Relaxed structures from a DFT study of the asymmetric 68° grain boundary (-2 1 1 3)/(-2 1 1 -8) in hcp Ru

They can include metastable forms and reference structures, such as a clean host or a free molecule. Learned potentials proposed many of the starting structures, and made any amorphous part.

A form of the boundary (Ru256), relaxed in r2SCAN:
256
Lattice="9.3673 0 -0.0025 0 11.6968 0.011 0.1034 2.3571 32.1444" pbc="T T T"
Ru 2.73 7.076 0.246
Ru 7.414 7.076 0.246
Ru 0.388 1.234 0.259
Ru 5.072 1.234 0.259
Ru 1.945 9.543 0.737
Ru 6.629 9.543 0.737
Ru 4.285 3.696 0.762
Ru 8.968 3.696 0.762
Ru 2.741 0.316 1.226
Ru 7.425 0.316 1.226
Ru 0.395 6.158 1.233
Ru 5.079 6.158 1.233
Ru 1.951 2.766 1.712
Ru 6.634 2.766 1.712
Ru 4.306 8.611 1.683
Ru 8.99 8.611 1.683
Ru 2.717 5.22 2.207
Ru 7.401 5.22 2.207
Ru 0.385 11.076 2.204
Ru 5.069 11.076 2.204
Ru 4.29 1.839 2.735
Ru 8.973 1.839 2.735
Ru 1.953 7.693 2.724
Ru 6.637 7.693 2.724
Ru 2.778 10.146 3.114
Ru 7.462 10.146 3.114
Ru 0.408 4.298 3.205
Ru 5.091 4.298 3.205
Ru 1.922 0.919 3.675
Ru 6.606 0.919 3.675
Ru 4.272 6.759 3.651
Ru 8.956 6.759 3.651
Ru 2.7 3.367 4.199
Ru 7.383 3.367 4.199
Ru 0.344 9.233 4.17
Ru 5.028 9.233 4.17
Ru 1.979 5.831 4.721
Ru 6.663 5.831 4.721
Ru 4.307 11.676 4.732
Ru 8.99 11.676 4.733
Ru 2.774 8.271 5.219
Ru 7.458 8.272 5.219
Ru 0.366 2.449 5.304
Ru 5.049 2.449 5.304
Ru 1.943 10.696 5.425
Ru 6.626 10.696 5.425
Ru 4.251 4.956 5.514
Ru 8.934 4.956 5.514
Ru 2.699 1.533 6.036
Ru 7.382 1.533 6.036
Ru 0.409 7.426 6.035
Ru 5.093 7.426 6.035
Ru 2.305 3.944 6.785
Ru 6.987 3.944 6.784
Ru 4.321 9.897 6.76
Ru 9.005 9.897 6.76
Ru 2.718 6.729 7.533
Ru 7.402 6.728 7.533
Ru 0.478 5.465 7.68
Ru 5.161 5.465 7.68
Ru 2.017 11.209 7.671
Ru 6.701 11.209 7.671
Ru 4.411 0.756 7.789
Ru 9.094 0.756 7.788
Ru 2.001 2.003 8.462
Ru 6.685 2.003 8.462
Ru 0.428 7.903 8.485
Ru 5.112 7.903 8.485
Ru 4.323 3.267 8.799
Ru 9.006 3.267 8.799
Ru 2.806 9.085 8.862
Ru 7.49 9.085 8.862
Ru 2.067 4.557 9.39
Ru 6.75 4.557 9.39
Ru 0.386 10.416 9.385
Ru 5.069 10.415 9.385
Ru 4.3 5.859 9.955
Ru 8.983 5.859 9.955
Ru 2.839 11.701 9.98
Ru 7.523 11.701 9.98
Ru 0.429 1.264 10.345
Ru 5.113 1.264 10.345
Ru 2.02 7.093 10.349
Ru 6.703 7.093 10.349
Ru 2.806 2.53 10.866
Ru 7.489 2.53 10.866
Ru 4.317 8.382 10.898
Ru 9 8.382 10.898
Ru 0.443 3.786 11.328
Ru 5.126 3.786 11.328
Ru 2 9.638 11.344
Ru 6.684 9.638 11.344
Ru 2.766 5.061 11.87
Ru 7.45 5.061 11.87
Ru 4.368 10.907 11.885
Ru 9.052 10.907 11.885
Ru 0.445 6.333 12.359
Ru 5.128 6.333 12.359
Ru 1.994 12.183 12.368
Ru 6.678 12.183 12.368
Ru 4.353 1.743 12.854
Ru 9.036 1.743 12.854
Ru 2.768 7.587 12.859
Ru 7.452 7.587 12.859
Ru 1.999 3.005 13.334
Ru 6.682 3.005 13.334
Ru 0.441 8.854 13.345
Ru 5.125 8.854 13.345
Ru 4.345 4.266 13.844
Ru 9.028 4.266 13.844
Ru 2.776 10.114 13.86
Ru 7.46 10.114 13.86
Ru 2 5.54 14.337
Ru 6.683 5.539 14.337
Ru 0.439 11.391 14.344
Ru 5.122 11.391 14.344
Ru 4.342 6.798 14.838
Ru 9.025 6.798 14.838
Ru 2.783 12.651 14.838
Ru 7.467 12.651 14.838
Ru 0.438 2.216 15.332
Ru 5.121 2.216 15.332
Ru 2.002 8.068 15.33
Ru 6.686 8.068 15.33
Ru 2.777 3.486 15.813
Ru 7.461 3.486 15.813
Ru 4.343 9.335 15.822
Ru 9.026 9.335 15.822
Ru 0.436 4.749 16.32
Ru 5.12 4.749 16.32
Ru 2.001 10.598 16.329
Ru 6.685 10.598 16.329
Ru 2.776 6.016 16.812
Ru 7.46 6.016 16.812
Ru 4.341 11.868 16.81
Ru 9.024 11.868 16.81
Ru 1.996 1.433 17.304
Ru 6.679 1.433 17.304
Ru 0.437 7.286 17.304
Ru 5.121 7.286 17.304
Ru 4.34 2.693 17.798
Ru 9.024 2.693 17.798
Ru 2.779 8.545 17.805
Ru 7.463 8.545 17.805
Ru 2.002 3.97 18.283
Ru 6.686 3.97 18.283
Ru 0.434 9.818 18.298
Ru 5.117 9.818 18.298
Ru 4.337 5.23 18.797
Ru 9.021 5.23 18.797
Ru 2.78 11.079 18.808
Ru 7.464 11.079 18.808
Ru 2.011 6.497 19.283
Ru 6.694 6.497 19.283
Ru 0.426 12.341 19.289
Ru 5.11 12.341 19.289
Ru 2.785 1.901 19.774
Ru 7.468 1.901 19.774
Ru 4.334 7.751 19.783
Ru 9.018 7.751 19.783
Ru 0.411 3.177 20.257
Ru 5.094 3.177 20.257
Ru 2.013 9.023 20.272
Ru 6.696 9.023 20.272
Ru 2.778 4.446 20.798
Ru 7.462 4.446 20.798
Ru 4.336 10.298 20.814
Ru 9.02 10.298 20.814
Ru 0.462 5.702 21.244
Ru 5.145 5.702 21.244
Ru 1.973 11.554 21.276
Ru 6.657 11.554 21.276
Ru 2.759 6.991 21.793
Ru 7.443 6.991 21.793
Ru 4.349 12.821 21.797
Ru 9.033 12.821 21.797
Ru 1.939 2.383 22.162
Ru 6.623 2.383 22.162
Ru 0.479 8.226 22.187
Ru 5.163 8.225 22.187
Ru 4.393 3.669 22.757
Ru 9.076 3.669 22.758
Ru 2.712 9.528 22.752
Ru 7.396 9.528 22.752
Ru 1.973 5 23.28
Ru 6.656 5 23.28
Ru 0.456 10.817 23.343
Ru 5.139 10.818 23.343
Ru 4.35 6.181 23.657
Ru 9.034 6.181 23.657
Ru 2.778 12.081 23.68
Ru 7.461 12.081 23.68
Ru 0.368 13.329 24.354
Ru 5.052 13.329 24.354
Ru 2.761 2.875 24.471
Ru 7.445 2.875 24.471
Ru 4.301 8.619 24.462
Ru 8.984 8.619 24.462
Ru 2.061 7.356 24.609
Ru 6.745 7.356 24.609
Ru 0.458 4.187 25.383
Ru 5.141 4.187 25.383
Ru 2.475 10.14 25.358
Ru 7.158 10.14 25.358
Ru 4.37 6.658 26.107
Ru 9.053 6.658 26.107
Ru 2.08 12.551 26.107
Ru 6.764 12.551 26.107
Ru 0.528 9.128 26.628
Ru 5.211 9.128 26.629
Ru 2.836 3.388 26.717
Ru 7.519 3.389 26.717
Ru 4.413 11.635 26.838
Ru 9.097 11.635 26.838
Ru 2.004 5.812 26.923
Ru 6.688 5.813 26.923
Ru 0.472 2.408 27.409
Ru 5.156 2.408 27.41
Ru 2.8 8.253 27.421
Ru 7.484 8.253 27.421
Ru 2.079 10.718 27.943
Ru 6.762 10.718 27.943
Ru 4.435 4.851 27.973
Ru 9.118 4.851 27.973
Ru 0.507 7.325 28.491
Ru 5.19 7.325 28.491
Ru 2.856 13.165 28.467
Ru 7.54 13.165 28.467
Ru 4.371 9.786 28.938
Ru 9.055 9.786 28.938
Ru 2 3.938 29.028
Ru 6.684 3.938 29.028
Ru 2.826 6.391 29.418
Ru 7.509 6.391 29.418
Ru 0.489 12.245 29.407
Ru 5.173 12.245 29.407
Ru 4.394 3.008 29.938
Ru 9.077 3.008 29.938
Ru 2.062 8.864 29.935
Ru 6.745 8.865 29.935
Ru 2.828 11.318 30.43
Ru 7.512 11.318 30.43
Ru 0.472 5.473 30.459
Ru 5.156 5.473 30.459
Ru 4.384 7.926 30.91
Ru 9.067 7.926 30.91
Ru 2.038 13.768 30.916
Ru 6.721 13.768 30.916
Ru 2.834 4.541 31.405
Ru 7.517 4.541 31.406
Ru 0.494 10.388 31.38
Ru 5.178 10.388 31.38
Ru 2.048 7.008 31.896
Ru 6.732 7.008 31.896
Ru 4.391 12.85 31.883
Ru 9.074 12.85 31.883

A form of the boundary (Ru252), relaxed in r2SCAN:
252
Lattice="9.3673 0 0.0028 0 11.6968 0.004 -2.4276 -3.6282 31.7126" pbc="T T T"
Ru 0.777 10.003 0.244
Ru 5.461 10.003 0.244
Ru 3.13 4.149 0.259
Ru 7.814 4.149 0.259
Ru 3.91 6.621 0.724
Ru 8.594 6.621 0.724
Ru 1.564 0.76 0.758
Ru 6.248 0.76 0.758
Ru 0.776 3.22 1.248
Ru 5.46 3.22 1.249
Ru 3.109 9.094 1.209
Ru 7.793 9.094 1.209
Ru 3.916 -0.142 1.715
Ru 8.599 -0.142 1.715
Ru 1.547 5.672 1.708
Ru 6.231 5.672 1.708
Ru 3.142 2.304 2.22
Ru 7.825 2.304 2.22
Ru 0.781 8.152 2.192
Ru 5.465 8.152 2.192
Ru 3.904 4.76 2.729
Ru 8.588 4.76 2.729
Ru 1.562 10.622 2.71
Ru 6.245 10.622 2.71
Ru 3.076 7.218 3.082
Ru 7.76 7.218 3.082
Ru 0.783 1.371 3.267
Ru 5.466 1.371 3.267
Ru 3.926 9.718 3.64
Ru 8.61 9.718 3.64
Ru 1.604 3.815 3.667
Ru 6.288 3.815 3.667
Ru 3.118 0.484 4.187
Ru 7.802 0.484 4.187
Ru 0.833 6.269 4.187
Ru 5.517 6.269 4.187
Ru 3.887 2.921 4.746
Ru 8.571 2.921 4.746
Ru 1.539 8.745 4.678
Ru 6.223 8.745 4.678
Ru 0.819 -0.482 5.282
Ru 5.503 -0.482 5.282
Ru 3.095 5.328 5.251
Ru 7.779 5.328 5.251
Ru 3.9 7.785 5.353
Ru 8.583 7.785 5.353
Ru 1.597 1.971 5.796
Ru 6.28 1.971 5.796
Ru 0.779 4.421 6.027
Ru 5.463 4.421 6.027
Ru 3.142 10.344 5.992
Ru 7.826 10.344 5.992
Ru 3.899 1.059 6.655
Ru 8.582 1.059 6.655
Ru 1.557 7.025 6.673
Ru 6.24 7.025 6.673
Ru 3.097 3.645 7.416
Ru 7.78 3.645 7.416
Ru 3.868 8.273 7.571
Ru 8.552 8.273 7.571
Ru 1.456 9.483 7.704
Ru 6.14 9.483 7.704
Ru 1.468 0.548 8.043
Ru 6.151 0.548 8.044
Ru 3.946 -0.91 8.333
Ru 8.629 -0.91 8.333
Ru 0.744 4.933 8.319
Ru 5.428 4.933 8.319
Ru 3.072 6.065 8.648
Ru 7.756 6.065 8.648
Ru 3.863 1.585 9.16
Ru 8.547 1.585 9.16
Ru 0.822 7.393 9.223
Ru 5.505 7.393 9.223
Ru 1.55 2.782 9.577
Ru 6.234 2.782 9.577
Ru 3.015 8.738 9.824
Ru 7.699 8.738 9.824
Ru 3.845 4.077 10.099
Ru 8.529 4.077 10.099
Ru 0.761 9.956 10.223
Ru 5.445 9.956 10.223
Ru 3.064 -0.449 10.684
Ru 7.748 -0.449 10.684
Ru 1.565 5.36 10.704
Ru 6.249 5.36 10.704
Ru 0.754 0.787 11.096
Ru 5.438 0.787 11.096
Ru -0.822 6.628 11.156
Ru 3.862 6.628 11.156
Ru 3.061 2.068 11.616
Ru 7.744 2.068 11.616
Ru 1.501 7.887 11.709
Ru 6.185 7.887 11.709
Ru 0.746 3.312 12.106
Ru 5.43 3.312 12.106
Ru -0.808 9.18 12.185
Ru 3.875 9.18 12.185
Ru 1.518 -1.244 12.645
Ru 6.201 -1.244 12.645
Ru 3.101 4.58 12.64
Ru 7.785 4.58 12.64
Ru -0.814 0.023 13.113
Ru 3.87 0.023 13.113
Ru 0.739 5.841 13.141
Ru 5.423 5.841 13.141
Ru 1.517 1.27 13.61
Ru 6.201 1.27 13.61
Ru 3.092 7.111 13.657
Ru 7.775 7.111 13.657
Ru -0.818 2.541 14.092
Ru 3.865 2.541 14.092
Ru 0.744 8.383 14.148
Ru 5.428 8.383 14.148
Ru 1.521 3.794 14.623
Ru 6.205 3.794 14.623
Ru 3.083 9.662 14.618
Ru 7.767 9.662 14.618
Ru 0.737 -0.783 15.113
Ru 5.421 -0.783 15.113
Ru -0.825 5.062 15.126
Ru 3.858 5.062 15.126
Ru 3.086 0.49 15.579
Ru 7.769 0.49 15.579
Ru 1.524 6.327 15.623
Ru 6.207 6.327 15.623
Ru 0.742 1.752 16.091
Ru 5.426 1.752 16.091
Ru -0.82 7.589 16.135
Ru 3.864 7.589 16.135
Ru 3.091 3.017 16.589
Ru 7.775 3.017 16.589
Ru 1.529 8.862 16.601
Ru 6.212 8.862 16.601
Ru -0.817 -1.583 17.097
Ru 3.866 -1.583 17.097
Ru 0.744 4.285 17.092
Ru 5.428 4.285 17.092
Ru 1.522 -0.304 17.567
Ru 6.205 -0.304 17.567
Ru 3.084 5.538 17.622
Ru 7.768 5.538 17.622
Ru -0.826 0.968 18.057
Ru 3.857 0.968 18.057
Ru 0.749 6.809 18.105
Ru 5.432 6.809 18.105
Ru 1.527 2.238 18.573
Ru 6.21 2.238 18.573
Ru 3.08 8.057 18.601
Ru 7.763 8.057 18.601
Ru -0.835 3.499 19.074
Ru 3.848 3.499 19.074
Ru 0.748 9.323 19.07
Ru 5.432 9.323 19.07
Ru 3.074 -1.101 19.53
Ru 7.758 -1.101 19.53
Ru 1.52 4.767 19.609
Ru 6.203 4.767 19.609
Ru 0.764 0.193 20.006
Ru 5.448 0.193 20.005
Ru -0.795 6.011 20.099
Ru 3.889 6.011 20.099
Ru 3.088 1.451 20.559
Ru 7.771 1.451 20.559
Ru 1.511 7.293 20.619
Ru 6.195 7.293 20.619
Ru 0.7 2.719 21.011
Ru 5.384 2.719 21.011
Ru -0.799 8.528 21.03
Ru 3.885 8.528 21.03
Ru 1.504 -1.876 21.491
Ru 6.188 -1.876 21.491
Ru -1.58 4.002 21.616
Ru 3.104 4.002 21.616
Ru -0.75 -0.658 21.891
Ru 3.934 -0.658 21.891
Ru 0.716 5.297 22.138
Ru 5.399 5.297 22.138
Ru 1.444 0.687 22.492
Ru 6.128 0.687 22.492
Ru -1.598 6.495 22.555
Ru 3.086 6.495 22.555
Ru -0.806 2.014 23.066
Ru 3.877 2.014 23.066
Ru 1.521 3.146 23.395
Ru 6.205 3.146 23.395
Ru -1.68 8.99 23.382
Ru 3.004 8.99 23.382
Ru 0.798 7.532 23.671
Ru 5.482 7.532 23.671
Ru 0.81 -1.404 24.01
Ru 5.493 -1.404 24.01
Ru -1.603 -0.194 24.143
Ru 3.081 -0.194 24.143
Ru -0.831 4.434 24.298
Ru 3.852 4.434 24.298
Ru 0.709 1.054 25.041
Ru 5.393 1.054 25.041
Ru -1.633 7.021 25.06
Ru 3.05 7.021 25.06
Ru -0.876 -2.265 25.723
Ru 3.807 -2.265 25.723
Ru 1.487 3.658 25.687
Ru 6.17 3.658 25.687
Ru 0.669 6.109 25.919
Ru 5.353 6.109 25.919
Ru -1.634 0.295 26.362
Ru 3.05 0.294 26.362
Ru 1.447 8.562 26.432
Ru 6.13 8.562 26.432
Ru -0.829 2.752 26.463
Ru 3.854 2.752 26.463
Ru 0.726 -0.665 27.037
Ru 5.41 -0.666 27.037
Ru -1.622 5.158 26.968
Ru 3.062 5.158 26.968
Ru 1.432 1.81 27.528
Ru 6.116 1.81 27.528
Ru -0.852 7.595 27.527
Ru 3.831 7.595 27.527
Ru 0.661 4.264 28.047
Ru 5.345 4.264 28.047
Ru -1.661 -1.638 28.075
Ru 3.023 -1.638 28.075
Ru 1.483 6.709 28.448
Ru 6.166 6.709 28.448
Ru -0.81 0.862 28.632
Ru 3.873 0.862 28.632
Ru 0.704 -2.543 29.004
Ru 5.388 -2.543 29.004
Ru -1.638 3.319 28.986
Ru 3.045 3.319 28.986
Ru 1.484 -0.073 29.523
Ru 6.168 -0.073 29.523
Ru -0.876 5.775 29.495
Ru 3.808 5.775 29.495
Ru 0.719 2.407 30.007
Ru 5.402 2.407 30.007
Ru -1.65 8.221 30
Ru 3.034 8.221 30
Ru -0.844 -1.015 30.505
Ru 3.84 -1.015 30.505
Ru 1.49 4.859 30.466
Ru 6.173 4.859 30.466
Ru -1.645 1.459 30.991
Ru 3.039 1.459 30.991
Ru 0.701 7.319 30.956
Ru 5.385 7.319 30.956
Ru 1.488 -1.924 31.47
Ru 6.172 -1.924 31.47
Ru -0.864 3.93 31.455
Ru 3.819 3.93 31.455

A form of the boundary (Ru262), relaxed in r2SCAN:
262
Lattice="9.3673 0 0.0054 0 11.6968 0.0051 -2.3474 -5.7021 32.9312" pbc="T T T"
Ru 1.957 7.065 0.248
Ru 6.637 7.078 0.243
Ru 4.293 1.23 0.261
Ru 8.979 1.23 0.256
Ru 0.386 3.692 0.749
Ru 5.079 3.688 0.748
Ru 7.426 9.535 0.707
Ru 2.729 9.532 0.751
Ru 1.936 0.301 1.236
Ru 6.631 0.307 1.209
Ru 4.281 6.145 1.228
Ru 8.974 6.159 1.231
Ru 2.74 2.774 1.744
Ru 7.423 2.785 1.715
Ru 0.408 8.622 1.714
Ru 5.054 8.599 1.695
Ru 1.97 5.227 2.203
Ru 6.654 5.235 2.203
Ru 4.293 11.073 2.193
Ru 8.979 11.078 2.204
Ru 0.385 1.842 2.71
Ru 5.07 1.842 2.7
Ru 2.727 7.687 2.725
Ru 7.416 7.684 2.695
Ru 6.586 10.128 3.068
Ru 4.297 4.31 3.24
Ru 8.98 4.295 3.249
Ru 1.951 10.152 3.231
Ru 0.438 6.739 3.633
Ru 5.114 6.758 3.633
Ru 2.759 0.915 3.673
Ru 7.429 0.942 3.662
Ru 1.934 3.389 4.181
Ru 6.623 3.395 4.152
Ru 4.274 9.226 4.197
Ru 9.026 9.188 4.151
Ru 0.368 -0.02 4.715
Ru 5.045 -0.02 4.679
Ru 7.393 5.84 4.704
Ru 2.69 5.852 4.709
Ru 4.326 2.451 5.212
Ru 6.629 8.247 5.201
Ru -0.368 2.454 5.257
Ru 1.943 8.296 5.279
Ru 7.403 10.701 5.327
Ru 2.735 -0.952 5.796
Ru 0.435 4.889 5.761
Ru 5.115 4.892 5.752
Ru 1.983 1.562 5.994
Ru 6.573 1.593 6.017
Ru -0.397 7.328 5.974
Ru 4.292 7.321 5.973
Ru 2.78 4.031 6.586
Ru 7.394 4.002 6.6
Ru 5.089 9.849 6.588
Ru 0.337 9.913 6.6
Ru 4.553 0.552 7.258
Ru 1.95 6.52 7.335
Ru 6.636 6.551 7.339
Ru 7.286 -0.487 7.53
Ru 0.274 0.651 7.575
Ru 0.354 3.444 7.985
Ru 5.04 3.345 8.11
Ru 7.564 2.038 8.226
Ru -0.39 7.83 8.242
Ru 4.294 7.833 8.245
Ru 2.741 2.048 8.272
Ru 1.996 9.068 8.411
Ru 6.616 8.954 8.54
Ru -0.318 -1.395 9.098
Ru 4.286 -1.376 9.063
Ru 2.72 4.478 9.071
Ru 7.419 4.498 9.082
Ru 1.957 -0.11 9.519
Ru 0.422 5.701 9.477
Ru 5.107 5.688 9.463
Ru 6.555 -0.037 9.736
Ru 4.33 1.162 10.024
Ru 2.689 7.017 9.982
Ru 7.394 6.99 10.008
Ru -0.338 1.165 10.098
Ru 6.631 2.449 10.55
Ru 1.913 2.467 10.591
Ru 0.448 8.288 10.589
Ru 5.12 8.296 10.591
Ru -0.368 3.699 10.988
Ru 4.315 3.698 10.959
Ru 2.731 9.542 10.983
Ru 7.417 9.551 11.026
Ru 0.414 -0.88 11.536
Ru 1.939 4.981 11.51
Ru 6.611 4.988 11.508
Ru 5.038 -0.897 11.562
Ru 2.741 0.392 11.998
Ru -0.381 6.23 11.99
Ru 4.297 6.232 11.96
Ru 7.443 0.403 12.062
Ru 0.386 1.665 12.53
Ru 5.067 1.664 12.501
Ru 1.977 7.5 12.516
Ru 6.659 7.494 12.515
Ru 2.753 2.934 12.994
Ru 7.423 2.935 12.994
Ru -0.385 8.772 12.997
Ru 4.29 8.758 13.009
Ru 1.97 -1.666 13.504
Ru 6.645 -1.664 13.513
Ru 0.391 4.181 13.492
Ru 5.073 4.183 13.487
Ru -0.376 -0.406 14.014
Ru 4.293 -0.389 14.002
Ru 2.741 5.45 13.975
Ru 7.424 5.452 13.975
Ru 1.963 0.87 14.494
Ru 6.638 0.879 14.492
Ru 0.396 6.711 14.484
Ru 5.078 6.708 14.485
Ru -0.388 2.135 15.001
Ru 4.3 2.132 14.992
Ru 2.735 7.979 14.986
Ru 7.42 7.978 14.988
Ru 0.4 -2.453 15.481
Ru 5.078 -2.45 15.474
Ru 1.959 3.4 15.464
Ru 6.641 3.402 15.463
Ru 2.736 -1.189 15.989
Ru 7.42 -1.188 15.992
Ru -0.383 4.666 15.963
Ru 4.298 4.664 15.965
Ru 0.397 0.087 16.47
Ru 5.077 0.083 16.475
Ru 1.962 5.926 16.46
Ru 6.642 5.922 16.465
Ru -0.381 7.197 16.944
Ru 4.303 7.198 16.946
Ru 2.741 1.345 16.97
Ru 7.422 1.343 16.972
Ru 0.398 2.607 17.472
Ru 5.08 2.609 17.471
Ru 1.961 8.459 17.461
Ru 6.639 8.462 17.454
Ru -0.381 -1.969 17.947
Ru 4.304 -1.97 17.949
Ru 2.739 3.877 17.943
Ru 7.427 3.874 17.934
Ru 0.401 5.13 18.443
Ru 5.076 5.139 18.441
Ru 1.961 -0.699 18.45
Ru 6.643 -0.701 18.451
Ru 2.745 6.398 18.933
Ru 7.415 6.415 18.921
Ru -0.385 0.557 18.96
Ru 4.298 0.559 18.96
Ru 1.966 1.826 19.449
Ru 6.648 1.828 19.443
Ru 0.394 7.673 19.422
Ru 5.069 7.675 19.431
Ru 7.424 -2.763 19.938
Ru 2.749 -2.749 19.926
Ru -0.385 3.074 19.941
Ru 4.286 3.075 19.941
Ru 0.38 -1.485 20.42
Ru 5.062 -1.491 20.419
Ru 1.972 4.345 20.434
Ru 6.653 4.344 20.405
Ru 7.42 -0.221 20.945
Ru -0.404 5.606 20.873
Ru 4.298 5.617 20.937
Ru 2.742 -0.223 20.975
Ru 0.428 1.021 21.427
Ru 5.1 1.028 21.425
Ru 2.001 6.906 21.373
Ru 6.625 6.889 21.399
Ru -0.378 -3.541 21.909
Ru 7.407 2.31 21.947
Ru 4.308 -3.533 21.952
Ru 2.724 2.311 21.976
Ru 1.919 -2.287 22.344
Ru 6.591 -2.279 22.346
Ru 5.125 3.542 22.344
Ru 0.408 3.56 22.385
Ru 7.377 4.844 22.837
Ru -0.355 -0.98 22.927
Ru 2.709 4.847 22.911
Ru 4.35 -1.008 22.953
Ru 0.484 6.046 23.199
Ru 5.082 6.119 23.416
Ru 1.932 0.322 23.472
Ru 6.616 0.308 23.458
Ru 7.357 7.404 23.837
Ru -0.38 1.511 23.853
Ru 4.319 1.531 23.864
Ru 2.753 7.385 23.872
Ru 0.423 -2.945 24.395
Ru 5.043 -3.059 24.524
Ru 2.745 -1.824 24.69
Ru 7.429 -1.821 24.693
Ru -0.525 3.972 24.709
Ru 4.298 3.961 24.663
Ru 1.999 2.664 24.825
Ru 6.685 2.565 24.95
Ru 6.765 5.358 25.36
Ru -0.247 6.497 25.405
Ru 0.403 -0.542 25.596
Ru 5.089 -0.511 25.6
Ru 2.486 5.457 25.677
Ru 6.701 -3.904 26.335
Ru 1.95 -3.839 26.347
Ru -0.356 2.007 26.335
Ru 4.259 1.978 26.349
Ru 0.466 4.416 26.918
Ru 5.056 4.447 26.941
Ru 2.747 -1.312 26.962
Ru 7.436 -1.319 26.961
Ru 4.304 6.961 27.139
Ru 1.924 1.117 27.183
Ru 6.604 1.12 27.174
Ru -0.364 -4.692 27.608
Ru 5.096 -2.287 27.656
Ru 0.41 -2.238 27.734
Ru -1.96 3.555 27.673
Ru 2.713 3.558 27.723
Ru -0.355 0.169 28.231
Ru 4.349 0.157 28.226
Ru 6.671 6.029 28.22
Ru 1.994 6.029 28.256
Ru 2.765 -3.217 28.738
Ru -1.987 -3.179 28.784
Ru 0.416 2.614 28.783
Ru 5.105 2.62 28.754
Ru 1.925 -0.749 29.302
Ru 6.601 -0.73 29.302
Ru -0.39 5.067 29.273
Ru 4.28 5.094 29.262
Ru 5.088 -4.143 29.704
Ru -1.941 1.714 29.686
Ru 2.742 1.699 29.695
Ru 0.453 -4.119 29.867
Ru -0.377 -1.674 30.24
Ru 4.312 -1.678 30.21
Ru 1.969 4.167 30.235
Ru 6.654 4.168 30.225
Ru -1.94 -5.069 30.731
Ru 2.746 -5.064 30.742
Ru 0.385 0.774 30.732
Ru 5.069 0.783 30.732
Ru 1.985 -2.59 31.24
Ru 6.631 -2.613 31.221
Ru -0.384 3.224 31.22
Ru 4.299 3.235 31.191
Ru -1.935 -0.15 31.704
Ru 2.758 -0.136 31.707
Ru 0.408 5.702 31.726
Ru 5.103 5.708 31.699
Ru -0.387 -3.526 32.228
Ru 4.31 -3.523 32.184
Ru 1.96 2.321 32.187
Ru 6.653 2.317 32.186
Ru 0.402 -1.069 32.692
Ru 5.082 -1.056 32.687
Ru -1.94 4.779 32.679
Ru 2.746 4.779 32.674
